Relaxed structures: P63/mmc Ru(10-10) on P4/nmm PbClF(001)

3 cells of Ru(10-10) on 2 of PbClF(001), with [0001] along [100]; the film is strained by +1.0% and −4.2% in the plane and +1.2% along its normal. The learned potential PET-MAD placed the film on the substrate, for up to three pairs of terminations. DFT then relaxed up to 6 Å on each side of the interface, with the rest of the substrate held and the rest of the film rigid, and the same atoms of each slab alone.

The interface (Cl12F12Pb12Ru30), relaxed in r2SCAN+rVV10:
66
Lattice="4.0876 0 0 0 8.1752 0 0 0 44.8" pbc="T T F"
Cl 2.05 0.005 6.622
Cl 2.05 4.093 6.622
Pb 4.081 2.035 7.707
Pb 4.081 6.123 7.707
F 0.001 0.006 9.204
F 2.046 2.047 9.2
F 0.001 4.093 9.204
F 2.046 6.135 9.2
Pb 2.044 0.002 10.686
Pb 2.044 4.089 10.686
Cl 0 2.044 11.753
Cl 0 6.131 11.753
Cl 2.044 0 13.894
Cl 2.044 4.088 13.894
Pb 0 2.044 14.939
Pb 0 6.131 14.939
F 0 0 16.421
F 2.044 2.044 16.421
F 0 4.088 16.421
F 2.044 6.131 16.421
Pb 2.044 0 17.902
Pb 2.044 4.088 17.902
Cl 0 2.044 18.947
Cl 0 6.131 18.947
Cl 2.044 0 21.088
Cl 2.044 4.088 21.088
Pb 4.072 2.044 22.126
Pb 4.071 6.132 22.113
F 4.061 0.038 23.61
F 2.021 2.045 23.623
F 4.056 4.051 23.609
F 2.028 6.132 23.573
Pb 2.029 4.094 25.1
Pb 2.031 8.171 25.102
Cl 4.078 6.133 25.778
Cl 4.046 2.046 26.056
Ru 3.8 0.69 28.169
Ru 3.8 3.408 28.168
Ru 3.781 6.137 28.155
Ru 1.762 4.777 28.93
Ru 1.762 7.495 28.93
Ru 1.764 2.049 28.96
Ru 3.796 4.769 30.449
Ru 3.796 7.503 30.45
Ru 3.798 2.049 30.48
Ru 1.75 0.685 31.251
Ru 1.75 3.413 31.252
Ru 1.748 6.136 31.252
Ru 3.799 0.687 32.832
Ru 3.798 3.411 32.832
Ru 3.798 6.136 32.842
Ru 1.752 2.049 33.632
Ru 1.752 4.774 33.632
Ru 1.752 7.5 33.632
Ru 3.795 2.047 35.214
Ru 3.795 4.772 35.214
Ru 3.795 7.497 35.214
Ru 1.752 0.685 35.998
Ru 1.752 3.41 35.998
Ru 1.752 6.135 35.998
Ru 3.796 0.683 37.538
Ru 3.796 3.409 37.538
Ru 3.796 6.133 37.538
Ru 1.749 2.046 38.246
Ru 1.749 4.771 38.246
Ru 1.749 7.497 38.246

The strained slab of P63/mmc Ru(10-10) alone (Ru30), relaxed in r2SCAN+rVV10:
30
Lattice="4.0876 0 0 0 8.1752 0 0 0 23.04" pbc="T T F"
Ru 3.763 0.69 6.441
Ru 3.763 3.415 6.441
Ru 3.763 6.14 6.441
Ru 1.719 2.052 7.21
Ru 1.719 4.777 7.21
Ru 1.719 7.502 7.21
Ru 3.763 2.052 8.736
Ru 3.763 4.777 8.736
Ru 3.763 7.502 8.736
Ru 1.719 0.69 9.543
Ru 1.719 3.415 9.543
Ru 1.719 6.14 9.543
Ru 3.763 0.69 11.106
Ru 3.763 3.415 11.106
Ru 3.763 6.14 11.106
Ru 1.719 2.053 11.91
Ru 1.719 4.778 11.91
Ru 1.719 7.503 11.91
Ru 3.763 2.05 13.492
Ru 3.763 4.775 13.492
Ru 3.763 7.5 13.492
Ru 1.719 0.688 14.275
Ru 1.719 3.413 14.275
Ru 1.719 6.138 14.275
Ru 3.763 0.687 15.816
Ru 3.763 3.412 15.816
Ru 3.763 6.137 15.816
Ru 1.716 2.05 16.524
Ru 1.716 4.775 16.524
Ru 1.716 7.5 16.524
